Relaxed crystal structures

CsMn2As2 (I4/mmm), relaxed in r2SCAN:
{"group": "I4/mmm", "cell": {"a": 4.336, "c": 14.135}, "sites": [["Cs", "2a", 0, 0, 0], ["Mn", "4d", 0, 0.5, 0.25], ["As", "4e", 0, 0, 0.3387]]}

BaMn4As3 (P4/mmm), relaxed in r2SCAN:
{"group": "P4/mmm", "cell": {"a": 4.18, "c": 9.665}, "sites": [["Ba", "1a", 0, 0, 0], ["Mn", "4i", 0, 0.5, 0.3445], ["As", "2h", 0.5, 0.5, 0.196], ["As", "1b", 0, 0, 0.5]]}

NaMn2As2 (P4/nmm), relaxed in r2SCAN:
{"group": "P4/nmm", "origin": 2, "cell": {"a": 4.173, "c": 13.793}, "sites": [["Na", "2c", 0.25, 0.25, 0.1941], ["Mn", "2a", 0.75, 0.25, 0], ["Mn", "2b", 0.75, 0.25, 0.5], ["As", "2c", 0.25, 0.25, 0.8944], ["As", "2c", 0.25, 0.25, 0.408]]}

Mn2TlAs2 (I4/mmm), relaxed in r2SCAN:
{"group": "I4/mmm", "cell": {"a": 4.291, "c": 12.087}, "sites": [["Tl", "2a", 0, 0, 0], ["Mn", "4d", 0, 0.5, 0.25], ["As", "4e", 0, 0, 0.3575]]}

CaMnAs (P4/nmm), relaxed in PBE:
{"group": "P4/nmm", "origin": 2, "cell": {"a": 4.044, "c": 7.277}, "sites": [["Mn", "2a", 0.75, 0.25, 0], ["Ca", "2c", 0.25, 0.25, 0.3323], ["As", "2c", 0.25, 0.25, 0.7841]]}

Mn2NiAs (Cmcm), relaxed in r2SCAN:
{"group": "Cmcm", "cell": {"a": 3.699, "b": 16.739, "c": 3.718}, "sites": [["Mn", "4c", 0, 0.0559, 0.25], ["Ni", "4c", 0, 0.4446, 0.25], ["Mn", "4c", 0, 0.8138, 0.25], ["As", "4c", 0, 0.6613, 0.25]]}

Mn2PdAs (P21/m), relaxed in r2SCAN:
{"group": "P2_1/m", "cell": {"a": 3.772, "b": 4.035, "c": 8.541, "beta": 101.18}, "sites": [["Mn", "2e", 0.0499, 0.25, 0.1119], ["Mn", "2e", 0.8437, 0.25, 0.6276], ["Pd", "2e", 0.4454, 0.25, 0.8755], ["As", "2e", 0.6412, 0.25, 0.3259]]}

Mn3GaAs (P4/nmm), relaxed in r2SCAN:
{"group": "P4/nmm", "origin": 2, "cell": {"a": 3.889, "c": 10.015}, "sites": [["Ga", "2c", 0.25, 0.25, 0.0019], ["Mn", "4f", 0.75, 0.25, 0.1805], ["Mn", "2c", 0.25, 0.25, 0.391], ["As", "2c", 0.25, 0.25, 0.6438]]}

Mn3GaAs (P4/nmm), relaxed in PBE:
{"group": "P4/nmm", "origin": 2, "cell": {"a": 3.759, "c": 9.797}, "sites": [["Ga", "2c", 0.25, 0.25, 0.0006], ["Mn", "4f", 0.75, 0.25, 0.1884], ["Mn", "2c", 0.25, 0.25, 0.3826], ["As", "2c", 0.25, 0.25, 0.6398]]}
